Relaxed structures: P4/mmm MnGa(001) on Fd-3m CoAl2O4(110)

6 cells of MnGa(001) on 1 of CoAl2O4(110), with [100] along [1-10]; the film is strained by +3.1% and −2.8% in the plane and −0.2% along its normal. The learned potential PET-MAD placed the film on the substrate, for up to three pairs of terminations. DFT then relaxed up to 6 Å on each side of the interface, with the rest of the substrate held and the rest of the film rigid, and the same atoms of each slab alone.

The strained slab of P4/mmm MnGa(001) alone (24 Ga and 24 Mn atoms), relaxed in r2SCAN+rVV10:
48
Lattice="5.7049 0 0 0 8.0679 0 0 0 25.92" pbc="T T F"
Mn 1.435 0.364 6.6
Mn 4.287 0.364 6.6
Mn 1.435 3.053 6.6
Mn 4.287 3.053 6.6
Mn 1.435 5.742 6.6
Mn 4.287 5.742 6.6
Ga 0.009 1.708 8.417
Ga 2.861 1.708 8.417
Ga 0.009 4.398 8.417
Ga 2.861 4.398 8.417
Ga 0.009 7.087 8.417
Ga 2.861 7.087 8.417
Mn 1.435 0.364 10.234
Mn 4.287 0.364 10.234
Mn 1.435 3.053 10.234
Mn 4.287 3.053 10.234
Mn 1.435 5.742 10.234
Mn 4.287 5.742 10.234
Ga 0.009 1.708 12.051
Ga 2.861 1.708 12.051
Ga 0.009 4.398 12.051
Ga 2.861 4.398 12.051
Ga 0.009 7.087 12.051
Ga 2.861 7.087 12.051
Mn 1.435 0.364 13.869
Mn 4.287 0.364 13.869
Mn 1.435 3.053 13.869
Mn 4.287 3.053 13.869
Mn 1.435 5.742 13.869
Mn 4.287 5.742 13.869
Ga 0.009 1.708 15.686
Ga 2.861 1.708 15.686
Ga 0.009 4.398 15.686
Ga 2.861 4.398 15.686
Ga 0.009 7.087 15.686
Ga 2.861 7.087 15.686
Mn 1.435 0.364 17.503
Mn 4.287 0.364 17.503
Mn 1.435 3.053 17.503
Mn 4.287 3.053 17.503
Mn 1.435 5.742 17.503
Mn 4.287 5.742 17.503
Ga 0.009 1.708 19.32
Ga 2.861 1.708 19.32
Ga 0.009 4.398 19.32
Ga 2.861 4.398 19.32
Ga 0.009 7.087 19.32
Ga 2.861 7.087 19.32

The interface (28 Al, 14 Co, 24 Ga, 24 Mn and 56 O atoms), relaxed in r2SCAN+rVV10:
146
Lattice="5.7049 0 0 0 8.0679 0 0 0 48" pbc="T T F"
O 2.859 3.457 6.651
O 2.854 6.868 7.13
Al 2.854 5.051 7.177
Co 2.853 2.072 7.954
O 1.371 0.87 8.402
O 4.334 0.868 8.403
O 1.527 5.236 8.405
O 4.176 5.238 8.408
Co 5.703 4.154 8.538
Al 1.568 7.185 8.473
Al 4.139 7.184 8.476
O 0.001 7.143 9.462
Al 0 1.057 9.602
O 2.852 6.906 9.753
O 0 2.91 9.908
O 2.853 3.168 9.907
Al 2.852 5.024 9.87
O 1.244 1.122 11.187
O 4.46 1.121 11.186
Al 1.44 2.994 11.18
Al 4.265 2.995 11.18
O 1.56 4.929 11.214
O 4.144 4.93 11.215
Co 0 6.098 11.175
Co 2.852 0.091 11.254
O 0 2.91 12.449
O 2.852 3.141 12.449
Al 0 1.008 12.612
Al 2.852 5.042 12.612
O 2.852 6.944 12.776
O 0 7.175 12.776
O 1.263 0.893 14.038
O 4.442 0.893 14.038
Co 2.852 2.017 14.038
Co 0 4.034 14.038
O 1.59 5.158 14.038
O 4.115 5.158 14.038
Al 1.426 7.059 14.038
Al 4.279 7.059 14.038
O 2.852 6.944 15.301
O 0 7.175 15.301
Al 0 1.008 15.465
Al 2.852 5.042 15.465
O 0 2.91 15.628
O 2.852 3.141 15.628
Co 2.852 0 16.891
O 1.263 1.124 16.891
O 4.442 1.124 16.891
Al 1.426 3.025 16.891
Al 4.279 3.025 16.891
O 1.59 4.927 16.891
O 4.115 4.927 16.891
Co 0 6.051 16.891
O 0 2.91 18.154
O 2.852 3.141 18.154
Al 0 1.008 18.317
Al 2.852 5.042 18.317
O 2.852 6.944 18.48
O 0 7.175 18.48
O 1.263 0.893 19.743
O 4.442 0.893 19.743
Co 2.852 2.017 19.743
Co 0 4.034 19.743
O 1.59 5.158 19.743
O 4.115 5.158 19.743
Al 1.426 7.059 19.743
Al 4.279 7.059 19.743
O 2.852 6.944 21.006
O 0 7.175 21.006
Al 0 1.008 21.169
Al 2.852 5.042 21.169
O 0 2.91 21.333
O 2.852 3.141 21.333
Co 2.852 0.066 22.549
O 1.243 1.132 22.603
O 4.462 1.132 22.602
Al 1.418 3.018 22.614
Al 4.287 3.018 22.614
O 1.579 4.921 22.573
O 4.126 4.921 22.573
Co 0 6.053 22.605
O 0 2.95 23.945
O 2.853 3.145 23.857
Al 2.853 5.009 23.951
Al 0 1.062 24.133
O 2.853 6.885 24.069
O 0 7.099 24.28
O 1.333 0.809 25.347
O 4.372 0.809 25.348
Al 1.514 7.114 25.307
Al 4.191 7.114 25.307
Co 2.853 1.929 25.446
O 1.56 5.192 25.407
O 4.145 5.192 25.407
Co 0 3.977 25.713
Al 2.852 4.963 26.658
O 2.853 7.002 26.66
O 2.852 3.186 26.867
Ga 0.001 2.606 28.396
Ga 0.002 5.199 28.501
Ga 0.001 7.83 28.492
Ga 2.853 7.799 28.504
Ga 2.853 2.562 28.638
Ga 2.852 5.201 29.072
Mn 1.4 1.168 30.242
Mn 4.306 1.168 30.242
Mn 1.362 3.822 30.484
Mn 4.344 3.822 30.483
Mn 1.37 6.587 30.459
Mn 4.336 6.586 30.458
Ga 0.001 2.474 32.205
Ga 2.853 2.488 32.172
Ga 0.001 5.209 32.245
Ga 2.853 5.205 32.2
Ga 0 7.926 32.197
Ga 2.853 7.921 32.166
Mn 1.427 1.17 34.003
Mn 4.279 1.17 34.003
Mn 1.427 3.859 34.003
Mn 4.279 3.859 34.003
Mn 1.427 6.548 34.003
Mn 4.279 6.548 34.003
Ga 0.001 2.515 35.82
Ga 2.853 2.515 35.82
Ga 0.001 5.204 35.82
Ga 2.853 5.204 35.82
Ga 0.001 7.893 35.82
Ga 2.853 7.893 35.82
Mn 1.427 1.17 37.637
Mn 4.279 1.17 37.637
Mn 1.427 3.859 37.637
Mn 4.279 3.859 37.637
Mn 1.427 6.548 37.637
Mn 4.279 6.548 37.637
Ga 0.001 2.515 39.454
Ga 2.853 2.515 39.454
Ga 0.001 5.204 39.454
Ga 2.853 5.204 39.454
Ga 0.001 7.893 39.454
Ga 2.853 7.893 39.454
Mn 1.427 1.17 41.271
Mn 4.279 1.17 41.271
Mn 1.427 3.859 41.271
Mn 4.279 3.859 41.271
Mn 1.427 6.548 41.271
Mn 4.279 6.548 41.271

The strained slab of P4/mmm MnGa(001) alone (24 Ga and 24 Mn atoms), relaxed in r2SCAN+rVV10:
48
Lattice="5.7049 0 0 0 8.0679 0 0 0 25.92" pbc="T T F"
Ga 0.001 2.528 6.6
Ga 2.853 2.528 6.6
Ga 0.001 5.217 6.6
Ga 2.853 5.217 6.6
Ga 0.001 7.906 6.6
Ga 2.853 7.906 6.6
Mn 1.427 1.183 8.417
Mn 4.28 1.183 8.417
Mn 1.427 3.872 8.417
Mn 4.28 3.872 8.417
Mn 1.427 6.561 8.417
Mn 4.28 6.561 8.417
Ga 0.001 2.528 10.234
Ga 2.853 2.528 10.234
Ga 0.001 5.217 10.234
Ga 2.853 5.217 10.234
Ga 0.001 7.906 10.234
Ga 2.853 7.906 10.234
Mn 1.427 1.183 12.051
Mn 4.28 1.183 12.051
Mn 1.427 3.872 12.051
Mn 4.28 3.872 12.051
Mn 1.427 6.561 12.051
Mn 4.28 6.561 12.051
Ga 0.001 2.528 13.869
Ga 2.853 2.528 13.869
Ga 0.001 5.217 13.869
Ga 2.853 5.217 13.869
Ga 0.001 7.906 13.869
Ga 2.853 7.906 13.869
Mn 1.427 1.183 15.686
Mn 4.28 1.183 15.686
Mn 1.427 3.872 15.686
Mn 4.28 3.872 15.686
Mn 1.427 6.561 15.686
Mn 4.28 6.561 15.686
Ga 0.001 2.528 17.503
Ga 2.853 2.528 17.503
Ga 0.001 5.217 17.503
Ga 2.853 5.217 17.503
Ga 0.001 7.906 17.503
Ga 2.853 7.906 17.503
Mn 1.427 1.183 19.32
Mn 4.28 1.183 19.32
Mn 1.427 3.872 19.32
Mn 4.28 3.872 19.32
Mn 1.427 6.561 19.32
Mn 4.28 6.561 19.32
